Relaxed structures from a DFT study of the reaction Mg* + AlCl3(g) → [1 Al in Mg's place, with 1 Cl adsorbed]* + MgCl2(g) at a top Mg atom (originally bonded to 5 O) on bare MgO(100)

They can include metastable forms and reference structures, such as a clean host or a free molecule. Learned potentials proposed many of the starting structures, and made any amorphous part.

A slab (AlClMg47O48), relaxed in r2SCAN+rVV10 with the first 32 atoms held:
97
Lattice="11.8655 0 0 0 11.8655 0 0 0 25" pbc="T T F"
O 1.464 1.476 6
O 4.431 1.476 6
O 7.397 1.476 6
O 10.364 1.476 6
Mg 2.948 2.96 6.04
Mg 5.915 2.96 6.04
Mg 8.881 2.96 6.04
Mg 11.847 2.96 6.04
O 1.464 4.442 6
O 4.431 4.442 6
O 7.397 4.442 6
O 10.364 4.442 6
Mg 2.948 5.926 6.04
Mg 5.915 5.926 6.04
Mg 8.881 5.926 6.04
Mg 11.847 5.926 6.04
O 1.464 7.408 6
O 4.431 7.408 6
O 7.397 7.408 6
O 10.364 7.408 6
Mg 2.948 8.892 6.04
Mg 5.915 8.892 6.04
Mg 8.881 8.892 6.04
Mg 11.847 8.892 6.04
O 1.464 10.375 6
O 4.431 10.375 6
O 7.397 10.375 6
O 10.364 10.375 6
Mg 2.948 11.859 6.04
Mg 5.915 11.859 6.04
Mg 8.881 11.859 6.04
Mg 11.847 11.859 6.04
Mg 1.467 1.479 8.121
Mg 4.435 1.48 8.109
Mg 7.394 1.48 8.109
Mg 10.361 1.479 8.121
O 2.943 2.959 8.109
O 8.886 2.959 8.109
O 11.847 2.959 8.128
Mg 1.467 4.439 8.121
Mg 4.435 4.439 8.109
Mg 7.394 4.439 8.109
Mg 10.362 4.44 8.121
O 2.951 5.923 8.123
O 5.914 5.931 8.109
O 8.878 5.923 8.123
O 11.847 5.923 8.123
Mg 1.465 7.408 8.122
Mg 4.434 7.406 8.121
Mg 7.394 7.406 8.121
Mg 10.363 7.409 8.122
O 2.951 8.892 8.123
O 5.914 8.892 8.128
O 8.878 8.892 8.122
O 11.847 8.892 8.119
Mg 1.465 10.375 8.122
Mg 4.434 10.378 8.121
Mg 7.394 10.377 8.121
Mg 10.364 10.375 8.122
O 2.951 11.861 8.123
O 5.915 11.853 8.109
O 8.878 11.861 8.123
O 11.847 11.861 8.122
O 5.914 2.959 8.182
Mg 5.915 0.01 10.209
O 1.482 1.474 10.241
O 10.347 1.475 10.241
O 4.506 1.551 10.161
O 7.322 1.552 10.162
Mg 2.964 2.959 10.209
Mg 8.864 2.959 10.209
Mg 11.847 2.959 10.21
O 1.482 4.443 10.242
O 4.507 4.367 10.161
O 7.323 4.368 10.162
O 10.347 4.444 10.241
Mg 2.948 5.926 10.199
Mg 5.915 5.909 10.209
Mg 8.88 5.925 10.199
Mg 11.847 5.928 10.206
O 1.465 7.408 10.236
O 4.43 7.391 10.241
O 7.398 7.392 10.241
O 10.363 7.408 10.236
Mg 2.945 8.892 10.206
Mg 5.914 8.892 10.21
Mg 8.883 8.892 10.206
Mg 11.847 8.891 10.203
O 1.465 10.376 10.236
O 4.43 10.392 10.241
O 7.399 10.392 10.241
O 10.363 10.376 10.236
Mg 2.949 11.859 10.198
Mg 8.882 11.858 10.198
Mg 11.848 11.855 10.206
Al 5.914 2.959 10.296
Cl 5.911 2.959 12.565

A slab (AlClMg47O48), relaxed in r2SCAN+rVV10 with the first 32 atoms held:
97
Lattice="11.8655 0 0 0 11.8655 0 0 0 25" pbc="T T F"
O 1.464 1.476 6
O 4.431 1.476 6
O 7.397 1.476 6
O 10.364 1.476 6
Mg 2.948 2.96 6.04
Mg 5.915 2.96 6.04
Mg 8.881 2.96 6.04
Mg 11.847 2.96 6.04
O 1.464 4.442 6
O 4.431 4.442 6
O 7.397 4.442 6
O 10.364 4.442 6
Mg 2.948 5.926 6.04
Mg 5.915 5.926 6.04
Mg 8.881 5.926 6.04
Mg 11.847 5.926 6.04
O 1.464 7.408 6
O 4.431 7.408 6
O 7.397 7.408 6
O 10.364 7.408 6
Mg 2.948 8.892 6.04
Mg 5.915 8.892 6.04
Mg 8.881 8.892 6.04
Mg 11.847 8.892 6.04
O 1.464 10.375 6
O 4.431 10.375 6
O 7.397 10.375 6
O 10.364 10.375 6
Mg 2.948 11.859 6.04
Mg 5.915 11.859 6.04
Mg 8.881 11.859 6.04
Mg 11.847 11.859 6.04
O 5.921 0.001 8.114
O 8.872 0 8.129
Mg 4.396 1.442 8.107
Mg 1.478 1.459 8.139
Mg 7.408 1.453 8.096
Mg 10.373 1.474 8.122
O 2.956 2.965 8.114
O 5.934 2.979 8.144
O 8.876 2.962 8.113
O 11.84 2.965 8.125
Mg 1.467 4.429 8.128
Mg 10.372 4.439 8.12
Mg 4.408 4.453 8.096
Mg 7.416 4.461 8.088
O 2.955 5.917 8.129
O 5.917 5.921 8.113
O 8.875 5.92 8.131
O 11.846 5.92 8.125
Mg 1.463 7.416 8.123
Mg 4.43 7.418 8.122
Mg 7.394 7.417 8.12
Mg 10.37 7.415 8.121
O 2.948 8.881 8.12
O 5.92 8.885 8.125
O 8.876 8.891 8.125
O 11.842 8.887 8.117
Mg 1.479 10.389 8.14
Mg 4.414 10.389 8.139
Mg 7.384 10.378 8.127
Mg 10.371 10.373 8.122
O 2.951 11.862 8.123
O 11.836 11.858 8.12
Al 5.915 2.96 10.022
O 4.601 1.646 10.134
Mg 5.869 0.002 10.246
O 1.449 1.487 10.195
O 10.328 1.474 10.241
O 7.292 1.601 10.201
Mg 2.956 2.913 10.249
Mg 11.857 2.947 10.213
Mg 8.882 2.955 10.194
O 4.555 4.338 10.202
O 7.282 4.327 10.201
O 1.492 4.444 10.247
O 10.337 4.447 10.245
Mg 2.931 5.937 10.202
Mg 5.911 5.927 10.194
Mg 8.904 5.949 10.199
Mg 11.855 5.929 10.209
O 1.464 7.4 10.234
O 4.43 7.373 10.241
O 7.402 7.382 10.245
O 10.364 7.408 10.237
Mg 2.943 8.902 10.218
Mg 5.903 8.902 10.215
Mg 8.884 8.899 10.208
Mg 11.85 8.895 10.208
O 1.439 10.35 10.223
O 4.442 10.361 10.196
O 7.399 10.402 10.246
O 10.356 10.374 10.234
Mg 8.893 11.84 10.202
Mg 11.857 11.853 10.218
Mg 2.903 11.814 10.494
Cl 3.3 0.359 12.775

A slab (AlClMg47O48), relaxed in r2SCAN+rVV10 with the first 32 atoms held:
97
Lattice="11.8655 0 0 0 11.8655 0 0 0 25" pbc="T T F"
O 1.464 1.476 6
O 4.431 1.476 6
O 7.397 1.476 6
O 10.364 1.476 6
Mg 2.948 2.96 6.04
Mg 5.915 2.96 6.04
Mg 8.881 2.96 6.04
Mg 11.847 2.96 6.04
O 1.464 4.442 6
O 4.431 4.442 6
O 7.397 4.442 6
O 10.364 4.442 6
Mg 2.948 5.926 6.04
Mg 5.915 5.926 6.04
Mg 8.881 5.926 6.04
Mg 11.847 5.926 6.04
O 1.464 7.408 6
O 4.431 7.408 6
O 7.397 7.408 6
O 10.364 7.408 6
Mg 2.948 8.892 6.04
Mg 5.915 8.892 6.04
Mg 8.881 8.892 6.04
Mg 11.847 8.892 6.04
O 1.464 10.375 6
O 4.431 10.375 6
O 7.397 10.375 6
O 10.364 10.375 6
Mg 2.948 11.859 6.04
Mg 5.915 11.859 6.04
Mg 8.881 11.859 6.04
Mg 11.847 11.859 6.04
Mg 1.479 1.497 8.14
Mg 4.391 1.476 8.107
Mg 7.412 1.459 8.094
Mg 10.376 1.48 8.124
O 2.956 2.959 8.093
O 8.874 2.959 8.112
O 11.837 2.959 8.127
Mg 1.478 4.421 8.14
Mg 4.391 4.442 8.107
Mg 10.376 4.439 8.124
Mg 7.411 4.459 8.094
O 2.957 5.926 8.131
O 5.92 5.924 8.111
O 8.872 5.92 8.131
O 11.84 5.929 8.117
Mg 1.464 7.405 8.125
Mg 4.428 7.405 8.125
Mg 7.394 7.41 8.122
Mg 10.371 7.41 8.12
O 2.953 8.892 8.124
O 5.915 8.891 8.133
O 8.876 8.892 8.124
O 11.846 8.892 8.118
Mg 1.465 10.38 8.125
Mg 4.428 10.378 8.125
Mg 7.394 10.373 8.121
Mg 10.371 10.374 8.12
O 2.958 11.858 8.131
O 5.92 11.86 8.111
O 8.873 11.864 8.13
O 11.84 11.856 8.117
O 5.927 2.959 8.154
Al 5.894 2.958 10.037
Mg 2.924 0 10.23
Mg 5.909 0.002 10.198
O 1.46 1.45 10.199
O 10.33 1.472 10.242
O 4.577 1.581 10.166
O 7.286 1.596 10.2
Mg 0.011 2.96 10.238
Mg 8.882 2.959 10.196
O 4.577 4.336 10.166
O 7.286 4.322 10.201
O 10.329 4.447 10.242
O 1.459 4.469 10.199
Mg 2.921 5.92 10.23
Mg 5.906 5.914 10.201
Mg 8.902 5.942 10.202
Mg 11.853 5.925 10.207
O 1.463 7.416 10.235
O 4.429 7.384 10.245
O 7.4 7.383 10.245
O 10.363 7.411 10.235
Mg 2.939 8.892 10.21
Mg 5.909 8.891 10.216
Mg 8.889 8.892 10.206
Mg 11.852 8.893 10.207
O 1.464 10.369 10.235
O 4.43 10.398 10.244
O 7.401 10.4 10.245
O 10.363 10.373 10.235
Mg 8.903 11.841 10.202
Mg 11.855 11.86 10.207
Mg 2.947 2.96 10.52
Cl 2.965 2.965 12.862
